Relaxed crystal structures

TiNb2AlC2 (P63/mmc), relaxed in r2SCAN:
{"group": "P6_3/mmc", "cell": {"a": 3.095, "c": 18.889}, "sites": [["Ti", "2a", 0, 0, 0], ["Nb", "4f", "1/3", "2/3", 0.1315], ["Al", "2b", 0, 0, 0.25], ["C", "4f", "1/3", "2/3", 0.5672]]}

CaNi4C (P6/mmm), relaxed in r2SCAN:
{"group": "P6/mmm", "cell": {"a": 5.014, "c": 6.62}, "sites": [["Ca", "1a", 0, 0, 0], ["Ca", "1b", 0, 0, 0.5], ["Ni", "2c", "1/3", "2/3", 0], ["Ni", "6i", 0.5, 0, 0.3053], ["C", "2d", "1/3", "2/3", 0.5]]}

CaNi4C (Cmcm), relaxed in r2SCAN:
{"group": "Cmcm", "cell": {"a": 5.089, "b": 14.218, "c": 5.057}, "sites": [["C", "4a", 0, 0, 0], ["Ca", "4c", 0, 0.3196, 0.25], ["Ni", "8f", 0, 0.1284, 0.9875], ["Ni", "8g", 0.2667, 0.0105, 0.25]]}
